Relaxed surfaces of Tm3AsS2 (Immm)

Miller indices refer to the conventional cell with roughly a = 3.9 Å, b = 5.5 Å, c = 11.7 Å. A slab's termination, or an adsorbate's site, needn't be the most stable one. Unless it was free, the lattice is the bulk crystal's, which may come from another functional.

A (103) slab with N added as an adsorbate (3 As, 1 N, 6 S and 9 Tm atoms), relaxed in RPBE with the first 12 atoms held:
19
Lattice="5.595 0 0 -2.7975 8.3854 0 0 0 20.9123" pbc="T T F"
As 0 5.577 6.089
S 2.798 2.731 6.325
S -2.798 8.384 6.376
Tm 0 2.784 6.532
Tm 2.798 5.573 6.584
Tm 0 8.344 6.632
As 0 2.762 9.206
Tm 2.798 2.762 9.206
S 2.798 5.547 9.189
Tm 0 5.597 9.154
S 0 8.362 9.224
Tm 2.798 8.312 9.259
Tm 2.8 5.481 11.771
Tm 3.096 0.074 12.006
Tm -0.087 2.645 12.014
S 2.669 2.864 11.999
S 0.026 5.536 12.001
As -2.496 8.174 12.294
N 4.675 0.999 13.126

A (103) slab with N added as an adsorbate (3 As, 1 N, 6 S and 9 Tm atoms), relaxed in RPBE with the first 12 atoms held:
19
Lattice="5.595 0 0 -2.7975 8.3854 0 0 0 20.9123" pbc="T T F"
As 0 5.577 6.089
S 2.798 2.731 6.325
S -2.798 8.384 6.376
Tm 0 2.784 6.532
Tm 2.798 5.573 6.584
Tm 0 8.344 6.632
As 0 2.762 9.206
Tm 2.798 2.762 9.206
S 2.798 5.547 9.189
Tm 0 5.597 9.154
S 0 8.362 9.224
Tm 2.798 8.312 9.259
Tm 0.021 8.278 11.834
Tm 2.687 5.431 11.914
S -0.154 5.584 11.931
S 3.032 2.63 12.018
Tm 0.222 2.788 12.013
As 2.821 8.295 12.269
N 1.981 3.655 12.983

A (103) slab (3 As, 6 S and 9 Tm atoms), relaxed in RPBE with the first 12 atoms held:
18
Lattice="5.595 0 0 -2.7975 8.3854 0 0 0 20.9123" pbc="T T F"
As 0 5.577 6.089
S 2.798 2.731 6.325
S -2.798 8.384 6.376
Tm 0 2.784 6.532
Tm 2.798 5.573 6.584
Tm 0 8.344 6.632
As 0 2.762 9.206
Tm 2.798 2.762 9.206
S 2.798 5.547 9.189
Tm 0 5.597 9.154
S 0 8.362 9.224
Tm 2.798 8.312 9.259
Tm 2.798 5.561 11.78
Tm 0.002 8.341 11.829
Tm 0.001 2.746 11.879
S 0.001 5.531 12.04
S 2.799 2.794 12.104
As 2.799 8.331 12.321

A (010) slab (3 As, 6 S and 9 Tm atoms), relaxed in RPBE:
18
Lattice="3.9646 0 0 0 11.8234 0 0 0 20.895" pbc="T T F"
As 1.982 5.912 7.441
S 1.982 1.939 7.535
S 1.982 9.884 7.535
Tm 0 0 7.8
Tm 0 3.945 7.837
Tm 0 7.879 7.837
As 0 0 10.448
Tm 1.982 2.004 10.448
S 0 3.956 10.448
Tm 1.982 5.912 10.448
S 0 7.867 10.448
Tm 1.982 9.819 10.448
Tm 0 0 13.095
Tm 0 3.945 13.058
Tm 0 7.879 13.058
S 1.982 1.939 13.36
S 1.982 9.884 13.36
As 1.982 5.912 13.454

A (010) slab with N added as an adsorbate (6 As, 1 N, 12 S and 18 Tm atoms), relaxed in RPBE with the first 24 atoms held:
37
Lattice="7.9292 0 0 0 11.8234 0 0 0 20.895" pbc="T T F"
As 1.982 5.912 6.191
As 5.947 5.912 6.191
S 1.982 1.939 6.285
S 5.947 1.939 6.285
S 1.982 9.884 6.285
S 5.947 9.884 6.285
Tm 0 0 6.55
Tm 3.965 0 6.55
Tm 0 3.945 6.587
Tm 3.965 3.945 6.587
Tm 0 7.879 6.587
Tm 3.965 7.879 6.587
As 0 0 9.198
As 3.965 0 9.198
Tm 1.982 2.004 9.198
Tm 5.947 2.004 9.198
S 0 3.956 9.198
S 3.965 3.956 9.198
Tm 1.982 5.912 9.198
Tm 5.947 5.912 9.198
S 0 7.867 9.198
S 3.965 7.867 9.198
Tm 1.982 9.819 9.198
Tm 5.947 9.819 9.198
Tm 4.05 7.971 11.799
Tm 7.844 7.971 11.799
Tm 3.968 11.794 11.84
Tm 7.926 11.794 11.84
S 1.982 1.769 12.006
Tm 0.181 4.011 11.991
Tm 3.784 4.011 11.991
S 5.947 1.953 12.078
S 1.982 9.897 12.079
As 5.947 5.919 12.198
As 1.982 6.204 12.194
S 5.947 9.927 12.151
N 1.982 4.498 13.067

A (010) slab with N added as an adsorbate (6 As, 1 N, 12 S and 18 Tm atoms), relaxed in RPBE with the first 24 atoms held:
37
Lattice="7.9292 0 0 0 11.8234 0 0 0 20.895" pbc="T T F"
As 1.982 5.912 6.191
As 5.947 5.912 6.191
S 1.982 1.939 6.285
S 5.947 1.939 6.285
S 1.982 9.884 6.285
S 5.947 9.884 6.285
Tm 0 0 6.55
Tm 3.965 0 6.55
Tm 0 3.945 6.587
Tm 3.965 3.945 6.587
Tm 0 7.879 6.587
Tm 3.965 7.879 6.587
As 0 0 9.198
As 3.965 0 9.198
Tm 1.982 2.004 9.198
Tm 5.947 2.004 9.198
S 0 3.956 9.198
S 3.965 3.956 9.198
Tm 1.982 5.912 9.198
Tm 5.947 5.912 9.198
S 0 7.867 9.198
S 3.965 7.867 9.198
Tm 1.982 9.819 9.198
Tm 5.947 9.819 9.198
S 5.947 2.23 11.85
Tm 0.025 3.975 11.813
Tm 3.94 3.975 11.813
Tm 0.025 7.849 11.813
Tm 3.94 7.849 11.813
S 5.947 9.593 11.85
S 1.982 1.976 12.087
S 1.982 9.847 12.087
As 1.982 5.912 12.224
As 5.947 5.912 12.175
Tm 4.278 0 12.256
Tm 7.617 0 12.256
N 5.947 0 13.452
